Relaxed crystal structures

TiBe5 (P6/mmm), relaxed in r2SCAN:
{"group": "P6/mmm", "cell": {"a": 4.374, "c": 3.414}, "sites": [["Ti", "1a", 0, 0, 0], ["Be", "2c", "1/3", "2/3", 0], ["Be", "3g", 0.5, 0, 0.5]]}

Ti3N4 (I4/mmm), relaxed in r2SCAN:
{"group": "I4/mmm", "cell": {"a": 4.15, "c": 8.376}, "sites": [["Ti", "2b", 0, 0, 0.5], ["Ti", "4d", 0, 0.5, 0.25], ["N", "4c", 0, 0.5, 0], ["N", "4e", 0, 0, 0.2618]]}
